Relaxed structures from a DFT study of the aqueous equilibrium [NiCl3(H2O)3]⁻ ⇌ [NiCl3(OH)(H2O)2]²⁻ + H⁺

They can include metastable forms and fragments. Learned potentials proposed many of the starting structures.

A dissolved species (3 Cl, 6 H, 1 Ni and 3 O atoms, charge -1, triplet), relaxed in B3LYP-D4 in a continuum of water:
13
pbc="F F F"
Ni -0.336 0.061 0.398
Cl 0.285 1.566 2.174
Cl -0.914 -1.905 1.671
Cl -2.53 0.91 -0.135
O 1.702 -0.668 0.48
O 0.418 1.57 -0.962
O -0.555 -1.19 -1.356
H 2.115 -0.087 1.143
H 1.599 -1.52 0.94
H 0.779 2.244 -0.359
H -0.401 1.97 -1.305
H -1.408 -0.891 -1.72
H -0.752 -2.061 -0.969

A dissolved species (3 Cl, 4 H, 1 Ni and 2 O atoms, charge -1, triplet), relaxed in B3LYP-D4 in a continuum of water:
10
pbc="F F F"
Ni 0.145 0.053 0.006
Cl 0.811 0.213 2.253
Cl -2.046 -0.755 -0.001
Cl 0.767 0.367 -2.239
O -0.401 2.104 0.065
O 1.059 -1.863 -0.059
H -0.999 2.292 0.807
H 0.745 -2.376 -0.821
H -0.896 2.349 -0.735
H 0.815 -2.384 0.723

A dissolved species (3 Cl, 2 H, 1 Ni and 1 O atoms, charge -1, triplet), relaxed in B3LYP-D4 in a continuum of water:
7
pbc="F F F"
Ni 0.122 -0.678 -0.47
Cl -0.569 -0.064 -2.555
Cl -1.633 -1.663 0.611
Cl 2.056 -1.593 0.317
O 0.225 1.171 0.414
H 0.389 1.134 1.371
H -0.589 1.693 0.313

A dissolved species (3 Cl, 6 H, 1 Ni and 3 O atoms, charge -1, triplet), relaxed in B3LYP-D4 in a continuum of water:
13
pbc="F F F"
Ni 0.198 -0.546 -0.208
Cl -0.364 -2.776 0.465
Cl -0.037 -0.776 -2.593
Cl 2.614 -0.661 0.013
O 0.551 1.575 -0.558
O 0.171 -0.042 1.894
O -1.903 0.012 -0.202
H 0.399 1.672 -1.514
H 1.52 1.609 -0.463
H 1.117 0.015 2.115
H -0.118 -0.884 2.288
H -1.987 0.976 -0.116
H -2.162 -0.174 -1.121

A dissolved species (3 Cl, 4 H, 1 Ni and 2 O atoms, charge -1, triplet), relaxed in B3LYP-D4 in a continuum of water:
10
pbc="F F F"
Ni 0.054 0.012 0.138
Cl 2.171 -1.002 0.215
Cl -1.617 1.16 1.326
Cl -0.715 -0.222 -2.052
O -0.777 -1.808 0.849
O 1.016 1.879 -0.183
H 1.673 1.819 -0.896
H -1.741 -1.822 0.735
H -0.444 -2.568 0.344
H 0.378 2.551 -0.475

A dissolved species (3 Cl, 4 H, 1 Ni and 2 O atoms, charge -1, triplet), relaxed in B3LYP-D4 in a continuum of water:
10
pbc="F F F"
Ni 0.201 -0.134 0.082
Cl -0.916 -1.296 -1.637
Cl 2.013 -1.405 0.788
Cl 0.156 1.85 1.347
O -1.193 -0.975 1.454
O 1.262 0.93 -1.428
H -1.595 -0.263 1.981
H 1.177 1.883 -1.256
H 0.819 0.779 -2.28
H -1.924 -1.37 0.95

A dissolved species (3 Cl, 4 H, 1 Ni and 2 O atoms, charge -1, triplet), relaxed in B3LYP-D4 in a continuum of water:
10
pbc="F F F"
Ni -0.698 -0.13 -0.01
Cl -2.21 -0.016 -1.807
Cl -2.26 -0.098 1.746
Cl 0.253 -2.26 -0.027
O 0.686 0.633 1.434
O 0.734 0.65 -1.399
H 1.503 0.059 -1.457
H 1.472 0.064 1.494
H 0.289 0.573 -2.261
H 0.23 0.527 2.287

A dissolved species (3 Cl, 6 H, 1 Ni and 3 O atoms, charge -1, triplet), relaxed in B3LYP-D4 in a continuum of water:
13
pbc="F F F"
Ni 0.371 0.162 -0.459
Cl -1.752 0.188 -1.669
Cl 1.776 0.531 -2.358
Cl 2.158 -0.007 1.191
O -0.94 -0.131 1.258
O 0.528 -1.974 -0.619
O 0.1 2.259 -0.119
H -0.563 -0.773 1.881
H -1.759 -0.53 0.919
H 1.197 -2.178 0.059
H -0.282 -2.415 -0.315
H -0.73 2.457 -0.587
H -0.103 2.412 0.818

A dissolved species with 12 outer waters (3 Cl, 30 H, 1 Ni and 15 O atoms, charge -1, triplet), relaxed in B3LYP-D4 in a continuum of water:
49
pbc="F F F"
Ni -1.683 0.484 0.867
Cl -0.921 2.281 2.337
Cl -1.391 -1.353 2.56
Cl -4.04 0.888 1.422
O 0.316 0.081 0.295
O -1.659 1.771 -0.841
O -2.375 -0.925 -0.562
H 0.855 -0.204 1.07
H 0.287 -0.698 -0.317
H -1.12 2.584 -0.689
H -2.563 2.072 -1.103
H -2.965 -1.575 -0.125
H -1.618 -1.433 -0.939
O 3.595 -0.582 -1.424
H 3.388 -1.191 -0.666
H 4.532 -0.72 -1.626
O -4.285 2.385 -1.301
H -4.668 1.834 -2.001
H -4.454 1.889 -0.467
O 1.593 -1.112 -3.289
H 1.079 -0.271 -3.281
H 2.368 -0.926 -2.711
O 2.102 2.071 3.125
H 1.168 2.247 2.861
H 2.635 2.454 2.411
O 1.75 -0.586 2.588
H 1.939 0.343 2.869
H 0.89 -0.827 2.982
O 2.975 -2.188 0.696
H 2.681 -1.575 1.405
H 2.201 -2.781 0.611
O 0.442 -3.5 0.901
H -0.132 -2.912 1.44
H 0.195 -4.404 1.147
O -0.071 -2.047 -1.371
H 0.252 -2.759 -0.781
H 0.582 -1.883 -2.098
O 0.12 3.805 -0.218
H 0.935 3.345 -0.49
H -0.038 3.497 0.701
O 2.099 1.763 -0.923
H 2.803 1.114 -1.134
H 1.446 1.214 -0.428
O -4.128 -2.284 1.194
H -4.427 -1.357 1.31
H -3.359 -2.326 1.797
O 0.246 1.342 -3
H -0.538 1.329 -2.414
H 0.962 1.627 -2.389

A dissolved species with 12 outer waters (3 Cl, 30 H, 1 Ni and 15 O atoms, charge -1, triplet), relaxed in B3LYP-D4 in a continuum of water:
49
pbc="F F F"
Ni 0.08 0.964 1.283
Cl 0.622 2.806 2.733
Cl -0.923 -0.438 3.07
Cl -2.126 1.884 0.555
O 1.983 0.092 1.644
O 1.151 1.945 -0.293
O -0.171 -0.538 -0.147
H 2.114 -0.074 2.606
H 2.059 -0.797 1.218
H 1.864 2.441 0.141
H 0.605 2.632 -0.758
H -0.694 -0.254 -0.934
H -0.598 -1.347 0.164
O -1.759 0.32 -2.238
H -2.172 0.892 -1.562
H -1.191 0.928 -2.778
O 2.108 -2.432 0.51
H 2.862 -2.982 0.77
H 1.318 -2.825 0.969
O -2.188 -3.31 -0.052
H -2.682 -2.526 0.304
H -2.822 -4.043 -0.05
O 0.3 5.291 0.788
H 0.419 4.533 1.408
H 1.18 5.693 0.721
O -0.51 3.805 -1.376
H -1.247 3.342 -0.924
H -0.214 4.472 -0.708
O -0.107 -3.304 1.813
H -0.842 -3.428 1.168
H -0.35 -2.486 2.295
O 2.052 0.493 -2.529
H 1.848 -0.47 -2.44
H 1.824 0.887 -1.66
O -3.317 -1.096 1.087
H -2.709 -1.022 1.852
H -3.156 -0.249 0.625
O -1.237 -2.47 -2.546
H -1.5 -1.528 -2.526
H -1.581 -2.827 -1.695
O -0.043 1.972 -3.584
H -0.081 2.716 -2.952
H 0.75 1.45 -3.307
O 1.544 -2.232 -2.254
H 1.733 -2.351 -1.297
H 0.568 -2.346 -2.338
O 1.965 -0.399 4.377
H 0.999 -0.495 4.237
H 2.27 -1.289 4.608

A dissolved species (3 Cl, 1 H, 1 Ni and 1 O atoms, charge -2, triplet), relaxed in B3LYP-D4 in a continuum of water:
6
pbc="F F F"
Ni 0.092 -0.176 0.363
Cl -1.094 -0.254 2.383
Cl 0.165 -2.343 -0.45
Cl 2.251 0.654 0.076
O -0.98 0.919 -0.812
H -0.434 1.2 -1.56

A dissolved species (3 Cl, 5 H, 1 Ni and 3 O atoms, charge -2, triplet), relaxed in B3LYP-D4 in a continuum of water:
12
pbc="F F F"
Ni 0.177 0.208 -0.369
Cl 1.133 1.784 -1.911
Cl -0.436 2.038 1.29
Cl 0.519 -1.706 -1.854
O -1.86 0.546 -0.994
O -0.319 -1.069 1.165
O 2.108 -0.408 0.697
H 2.447 -1.058 0.061
H -0.637 -0.451 1.841
H -2.062 1.213 -0.309
H -2.394 -0.228 -0.752
H 1.323 -0.869 1.135

A dissolved species (3 Cl, 5 H, 1 Ni and 3 O atoms, charge -2, triplet), relaxed in B3LYP-D4 in a continuum of water:
12
pbc="F F F"
Ni 0.021 0.379 0.425
Cl 0.534 1.54 2.445
Cl -1.602 2.084 -0.313
Cl 1.615 -1.464 0.977
O 1.612 1.087 -0.962
O -0.452 -0.606 -1.324
O -1.57 -1.052 1.072
H -1.022 -1.734 1.496
H 1.089 0.477 -1.539
H -1.104 -0.008 -1.722
H -1.478 -1.242 0.104
H 2.355 0.539 -0.658

A dissolved species (3 Cl, 3 H, 1 Ni and 2 O atoms, charge -2, triplet), relaxed in B3LYP-D4 in a continuum of water:
9
pbc="F F F"
Ni 0.369 0.164 0.035
Cl -0.746 1.683 1.614
Cl 0.975 -0.43 -2.225
Cl 0.321 -1.928 1.157
O 2.138 0.935 0.363
O -1.744 -0.188 -0.516
H 2.685 0.605 -0.365
H -2.135 0.288 0.241
H -1.863 -1.13 -0.304

A dissolved species (3 Cl, 3 H, 1 Ni and 2 O atoms, charge -2, triplet), relaxed in B3LYP-D4 in a continuum of water:
9
pbc="F F F"
Ni 0.236 0.264 0.199
Cl 1.976 -1.34 0.652
Cl -1.932 1.244 0.822
Cl 0.383 0.621 -2.142
O -1.124 -1.435 -0.272
O 1.262 1.707 1.037
H 2.168 1.367 1.088
H -1.948 -0.926 -0.147
H -1.021 -1.502 -1.237

A dissolved species (3 Cl, 3 H, 1 Ni and 2 O atoms, charge -2, triplet), relaxed in B3LYP-D4 in a continuum of water:
9
pbc="F F F"
Ni -0.037 0.447 -0.28
Cl 0.015 2.622 -1.296
Cl 2.017 -0.479 -1.018
Cl -1.739 -0.521 -1.717
O -0.341 -1.555 0.774
O 0.188 1.192 1.511
H 0.336 2.141 1.388
H -0.955 -1.886 0.091
H 0.515 -1.959 0.546

A dissolved species (3 Cl, 3 H, 1 Ni and 2 O atoms, charge -2, triplet), relaxed in B3LYP-D4 in a continuum of water:
9
pbc="F F F"
Ni 0.086 0.175 0.354
Cl -2.258 -0.125 0.102
Cl 0.505 2.349 -0.601
Cl 0.913 -2.069 0.915
O 0.373 0.859 2.167
O 0.266 -0.694 -1.683
H -0.672 -0.712 -1.942
H 0.333 1.822 2.073
H 0.455 -1.604 -1.384

A dissolved species (3 Cl, 3 H, 1 Ni and 2 O atoms, charge -2, triplet), relaxed in B3LYP-D4 in a continuum of water:
9
pbc="F F F"
Ni 0.093 0.389 0.278
Cl -2.231 0.368 -0.207
Cl 0.881 2.426 -0.716
Cl 0.557 -1.919 1.008
O 0.252 1.05 2.116
O 0.381 -0.59 -1.701
H -0.503 -0.48 -2.092
H 0.184 0.261 2.672
H 0.386 -1.504 -1.359

A dissolved species (3 Cl, 1 H, 1 Ni and 1 O atoms, charge -2, singlet), relaxed in B3LYP-D4 in a continuum of water:
6
pbc="F F F"
Ni -0.098 -0.272 0.187
Cl 1.568 -1.556 1.026
Cl -1.672 -1.6 1.126
Cl -1.675 1.079 -0.714
O 1.196 0.833 -0.585
H 0.681 1.516 -1.039

A dissolved species with 12 outer waters (3 Cl, 25 H, 1 Ni and 13 O atoms, charge -2, triplet), relaxed in B3LYP-D4 in a continuum of water:
42
pbc="F F F"
Ni 2.104 -0.029 -0.358
Cl 1.577 -0.45 1.916
Cl 2.212 -2.075 -1.434
Cl 3.984 1.114 -1.056
O 0.589 0.941 -1.024
H 0.772 1.253 -1.931
O -3.342 1.143 -0.241
H -2.558 1.711 -0.032
H -3.374 0.485 0.499
O 0.08 -1.249 -3.759
H -0.661 -1.04 -3.146
H 0.767 -1.596 -3.155
O 0.583 -3.399 1.008
H 1.072 -3.217 0.179
H 0.825 -2.632 1.561
O -1.516 -0.549 -1.605
H -0.707 -0.015 -1.332
H -2.27 0.014 -1.325
O 6.586 -1.122 2.585
H 5.905 -0.425 2.434
H 7.127 -0.779 3.312
O -1.031 2.54 0.304
H -0.983 3.418 -0.101
H -0.366 1.978 -0.202
O 4.654 0.82 2.124
H 4.606 0.992 1.161
H 3.776 0.444 2.327
O -5.64 2.615 -0.451
H -4.812 2.077 -0.385
H -6.009 2.391 -1.318
O -1.972 -2.617 0.144
H -1.749 -1.922 -0.524
H -1.101 -2.926 0.481
O -3.231 -0.75 1.76
H -2.776 -1.47 1.259
H -2.525 -0.344 2.313
O -1.219 0.512 3.222
H -0.364 0.259 2.817
H -1.16 0.192 4.135
O 1.054 1.358 -3.883
H 0.396 1.909 -4.33
H 0.697 0.439 -3.945

A dissolved species with 12 outer waters (3 Cl, 25 H, 1 Ni and 13 O atoms, charge -2, triplet), relaxed in B3LYP-D4 in a continuum of water:
42
pbc="F F F"
Ni 1.052 -0.63 1.638
Cl -0.49 -0.676 3.359
Cl 1.47 -2.823 1.035
Cl 3.119 0.433 1.432
O 0.051 0.195 0.209
H 0.632 0.404 -0.538
O -1.836 -5.632 3.252
H -1.735 -5.063 2.449
H -2.401 -6.365 2.964
O 3.002 5.522 0.445
H 2.564 4.653 0.28
H 3.133 5.901 -0.436
O -3.179 2.285 -0.566
H -3.932 2.36 0.04
H -2.384 2.478 -0.01
O -2.916 -1.682 1.449
H -2.255 -1.291 2.054
H -2.771 -1.209 0.593
O -1.524 -4.028 1.044
H -0.604 -3.695 1.035
H -2.071 -3.213 1.17
O -0.817 2.567 0.836
H -0.936 2.634 1.796
H -0.506 1.616 0.664
O 1.779 3.085 0.009
H 2.234 2.353 0.473
H 0.854 3.045 0.351
O 1.418 -2.226 -2.155
H 1.248 -2.416 -1.212
H 0.701 -1.609 -2.441
O 3.385 -0.323 -1.747
H 2.744 -1.061 -1.896
H 3.374 -0.179 -0.78
O -0.407 -0.326 -3.066
H 0.161 0.44 -2.82
H -1.142 -0.318 -2.414
O -2.248 -0.359 -0.886
H -2.694 0.516 -0.846
H -1.359 -0.187 -0.439
O 1.516 1.626 -2.429
H 2.241 0.982 -2.249
H 1.532 2.217 -1.645

A dissolved species with 12 outer waters (3 Cl, 27 H, 1 Ni and 14 O atoms, charge -2, triplet), relaxed in B3LYP-D4 in a continuum of water:
45
pbc="F F F"
Ni 0.456 0.364 -1.018
Cl 1.042 2.469 -2.098
Cl 2.183 -0.801 -2.292
Cl -1.63 0.088 -2.114
O 0.128 -1.469 0.076
O 0.112 1.28 0.695
H 0.287 2.232 0.635
H -0.365 -2.11 -0.498
H 0.991 -1.915 0.28
O -3.476 -3.29 1.399
H -2.859 -2.576 1.693
H -4 -3.5 2.185
O -2.527 3.858 0.057
H -2.398 3.779 -0.916
H -2.599 2.929 0.373
O 0.221 4.369 0.371
H 0.542 3.96 -0.458
H -0.756 4.247 0.327
O 2.592 -2.57 0.419
H 2.833 -2.17 -0.437
H 2.929 -1.936 1.098
O -2.478 1.146 0.884
H -1.465 1.221 0.853
H -2.674 0.752 0.014
O -1.334 -3.026 -1.623
H -0.607 -3.295 -2.234
H -1.644 -2.167 -1.979
O 0.872 -3.548 -3.21
H 1.351 -2.734 -2.94
H 1.408 -4.276 -2.859
O -1.868 3.66 -2.66
H -1.655 4.555 -2.965
H -0.993 3.224 -2.551
O -1.709 -1.303 2.135
H -2.129 -0.459 1.863
H -1 -1.412 1.458
O 3.235 -0.635 2.239
H 2.354 -0.329 2.597
H 3.826 -0.726 3.001
O 0.832 0.278 2.983
H 0.15 -0.399 3.123
H 0.565 0.695 2.097
O 3.998 0.826 -0.033
H 3.514 0.375 -0.749
H 3.742 0.337 0.78

A dissolved species with 12 outer waters (3 Cl, 27 H, 1 Ni and 14 O atoms, charge -2, triplet), relaxed in B3LYP-D4 in a continuum of water:
45
pbc="F F F"
Ni -1.406 0.302 -1.015
Cl -1.553 2.72 -0.602
Cl 0.215 0.269 -2.779
Cl -3.495 0.292 -2.174
O -1.611 -1.809 -0.822
O -0.208 0.162 0.562
H 0.051 1.058 0.819
H -2.037 -2.212 -1.621
H -0.775 -2.323 -0.669
O -0.067 3.637 2.128
H 0.504 2.895 2.45
H -0.569 3.275 1.37
O -2.872 -2.643 -3.107
H -3.248 -1.738 -3.054
H -2.101 -2.551 -3.715
O 1.989 -0.888 -0.257
H 1.119 -0.482 0.108
H 1.922 -0.682 -1.207
O 1.757 1.789 2.989
H 1.484 0.89 3.282
H 2.26 1.66 2.148
O 3.095 1.554 0.57
H 2.865 0.634 0.309
H 2.555 2.098 -0.048
O 1.9 5.044 0.714
H 2.014 4.472 -0.063
H 1.2 4.587 1.237
O -3.059 -2.609 1.403
H -2.832 -3.54 1.542
H -2.586 -2.356 0.575
O 1.504 2.885 -1.34
H 1.463 2.144 -1.974
H 0.569 2.95 -1.042
O 0.933 -0.716 3.949
H 0.033 -0.822 3.542
H 1.466 -1.428 3.566
O -1.471 -0.669 2.715
H -1.029 -0.348 1.868
H -2.026 -1.422 2.42
O -0.58 -2.203 -4.606
H -0.255 -1.456 -4.056
H 0.075 -2.906 -4.475
O 0.634 -3.243 -0.299
H 1.267 -2.48 -0.288
H 0.906 -3.79 -1.051

A dissolved species with 12 outer waters (3 Cl, 29 H, 1 Ni and 15 O atoms, charge -2, triplet), relaxed in B3LYP-D4 in a continuum of water:
48
pbc="F F F"
Ni 0.046 -0.661 0.408
Cl 1.196 0.576 -1.408
Cl 0.172 1.302 2.025
Cl -0.203 -2.659 -1.054
O -1.892 -0.002 -0.29
O -0.906 -1.681 1.901
O 1.914 -1.391 1.12
H 2.583 -1.674 0.441
H -1.058 -1.028 2.601
H -2.248 0.762 0.227
H -2.488 -0.764 -0.084
H 1.717 -2.188 1.672
O 3.927 -1.949 -0.607
H 4.18 -1 -0.645
H 3.476 -2.14 -1.462
O 3.345 0.659 2.254
H 2.611 1.291 2.354
H 2.867 -0.152 1.954
O -1.632 1.201 -2.724
H -0.657 1.196 -2.663
H -1.875 0.73 -1.89
O -1.563 -1.526 -3.724
H -1.646 -0.569 -3.538
H -1.154 -1.881 -2.906
O 2.399 -2.557 -2.836
H 1.555 -2.571 -2.327
H 2.524 -3.472 -3.13
O -1.811 3.647 -1.206
H -0.873 3.684 -0.9
H -1.821 2.891 -1.832
O 0.797 3.462 -0.23
H 0.604 3.04 0.633
H 1.032 2.675 -0.769
O 4.214 0.866 -0.415
H 3.319 0.906 -0.811
H 4.025 0.889 0.551
O -3.112 -2.265 0.671
H -2.275 -2.113 1.23
H -2.837 -2.924 0.015
O -2.645 2.284 1.018
H -1.806 2.194 1.519
H -2.41 2.854 0.239
O 0.882 -3.343 2.711
H 0.737 -4.193 2.271
H 0.093 -2.754 2.436
O -4.737 3.233 2.545
H -3.974 2.929 1.998
H -4.594 4.184 2.656

A dissolved species with 12 outer waters (3 Cl, 29 H, 1 Ni and 15 O atoms, charge -2, triplet), relaxed in B3LYP-D4 in a continuum of water:
48
pbc="F F F"
Ni -0.128 -0.85 -0.037
Cl 1.047 0.826 -1.4
Cl -0.522 0.769 1.934
Cl 0.118 -2.603 -1.814
O -2.001 -0.286 -0.916
O -1.082 -2.208 1.161
O 1.787 -1.357 0.78
H 2.363 -1.737 0.073
H -1.415 -1.65 1.88
H -2.378 0.555 -0.541
H -2.634 -1.008 -0.678
H 1.637 -2.084 1.439
O -3.27 -2.574 -0.158
H -2.421 -2.536 0.41
H -4.002 -2.495 0.471
O 0.911 -3.18 2.58
H 0.896 -2.525 3.314
H 0.09 -2.935 2.048
O 3.262 0.097 4.519
H 3.265 0.942 4.994
H 3.359 0.34 3.559
O -1.757 -0.749 -3.602
H -1.941 -0.438 -2.683
H -1.033 -1.386 -3.437
O 3.435 0.594 1.859
H 2.852 -0.11 1.488
H 2.969 1.425 1.617
O -0.44 3.031 -3.087
H 0.014 2.351 -2.54
H -0.794 2.521 -3.855
O 1.782 2.71 0.999
H 1.035 2.318 1.498
H 1.666 2.274 0.125
O -1.4 1.454 -5.142
H -0.706 1.284 -5.797
H -1.483 0.609 -4.627
O 3.168 -2.362 -1.378
H 2.263 -2.546 -1.724
H 3.556 -3.237 -1.221
O -2.898 1.982 0.237
H -2.66 2.761 -0.326
H -2.182 1.9 0.9
O 0.721 -0.991 4.35
H 0.307 -0.433 3.66
H 1.622 -0.603 4.463
O -2.279 4.087 -1.405
H -3.061 4.341 -1.917
H -1.642 3.714 -2.071

A dissolved species with 12 outer waters (3 Cl, 29 H, 1 Ni and 15 O atoms, charge -2, triplet), relaxed in B3LYP-D4 in a continuum of water:
48
pbc="F F F"
Ni -0.157 -0.957 0.349
Cl 2.354 -0.639 0.31
Cl 0.149 -3.196 -0.65
Cl -0.53 0.115 -1.909
O -0.243 0.973 1.297
O -2.181 -1.173 0.503
O -0.083 -1.669 2.355
H -1.187 1.161 1.498
H 0.038 1.692 0.686
H -2.5 -1.193 -0.41
H -0.27 -2.637 2.406
H 0.78 -1.529 2.808
O 3.073 2.445 0.205
H 2.946 1.475 0.296
H 2.187 2.748 -0.096
O 4.782 2.884 -1.872
H 4.183 2.718 -1.098
H 5.662 2.61 -1.57
O -3.25 -3.286 1.526
H -2.849 -2.414 1.166
H -3.998 -3.037 2.088
O -1.74 4.4 -0.872
H -1.81 4.9 -1.699
H -2.296 3.589 -1.011
O -2.833 -4.271 -1.092
H -1.911 -3.935 -1.059
H -3.178 -4.03 -0.207
O -3.058 2.025 -1.13
H -2.343 1.441 -1.457
H -3.172 1.743 -0.192
O 3.862 1.285 -3.986
H 4.188 1.829 -3.234
H 3.333 0.568 -3.57
O -0.79 -4.332 2.143
H -0.441 -4.228 1.231
H -1.738 -4.076 2.046
O -2.99 1.045 1.435
H -2.755 0.096 1.1
H -3.634 0.949 2.152
O 2.433 -1.138 3.391
H 2.439 -0.305 3.89
H 2.65 -0.879 2.469
O 2.355 -0.79 -2.856
H 1.415 -0.516 -2.805
H 2.584 -0.862 -1.906
O 0.494 2.825 -0.653
H 0.269 2.095 -1.267
H -0.241 3.48 -0.748

A dissolved species with 12 outer waters (3 Cl, 29 H, 1 Ni and 15 O atoms, charge -2, triplet), relaxed in B3LYP-D4 in a continuum of water:
48
pbc="F F F"
Ni -0.148 -0.665 -0.721
Cl 2.167 0.062 -1.232
Cl 0.383 -3.127 -0.979
Cl -0.873 -0.408 -3.084
O -0.519 1.436 -0.316
O -2.068 -1.058 -0.159
O 0.244 -0.897 1.395
H -1.419 1.487 0.065
H -0.55 1.96 -1.159
H -2.573 -1.273 -0.955
H -0.306 -1.678 1.64
H 1.165 -1.11 1.699
O -2.17 -3.311 -2.882
H -1.449 -3.496 -2.247
H -1.97 -2.384 -3.127
O 3.174 1.25 1.476
H 4.045 1.665 1.38
H 2.928 0.946 0.568
O 2.762 -1.398 2.31
H 3.068 -0.478 2.151
H 3.087 -1.901 1.53
O -0.804 1.05 3.084
H -0.27 1.809 2.761
H -0.427 0.303 2.565
O -1.648 -2.934 1.57
H -1.939 -2.26 0.867
H -1.108 -3.555 1.052
O -2.926 0.98 1.198
H -2.289 1.029 1.946
H -2.665 0.149 0.672
O -3.692 3.385 0.216
H -3.399 2.502 0.564
H -3.146 4.031 0.689
O 5.524 -3.945 -1.233
H 6.079 -4.176 -0.474
H 4.752 -3.472 -0.841
O -0.662 2.693 -2.71
H -1.584 3.051 -2.687
H -0.752 1.793 -3.091
O 3.359 -2.605 -0.157
H 3.211 -1.722 -0.569
H 2.495 -3.039 -0.338
O -3.247 3.588 -2.472
H -3.418 3.541 -1.496
H -3.39 4.517 -2.71
O 0.851 2.853 1.655
H 1.717 2.392 1.696
H 0.402 2.421 0.892
